Relaxed crystal structures

K3BiO4 (P-1), relaxed in r2SCAN:
{"group": "P-1", "cell": {"a": 6.45, "b": 6.606, "c": 7.671, "alpha": 101.11, "beta": 97.25, "gamma": 105.76}, "sites": [["K", "2i", 0.1455, 0.2719, 0.4658], ["K", "2i", 0.1693, 0.2776, 0.9803], ["K", "2i", 0.3361, 0.7314, 0.8334], ["Bi", "2i", 0.3465, 0.8013, 0.3143], ["O", "2i", 0.0559, 0.5602, 0.2711], ["O", "2i", 0.2643, 0.9769, 0.144], ["O", "2i", 0.3167, 0.9459, 0.5735], ["O", "2i", 0.4798, 0.3969, 0.7713]]}
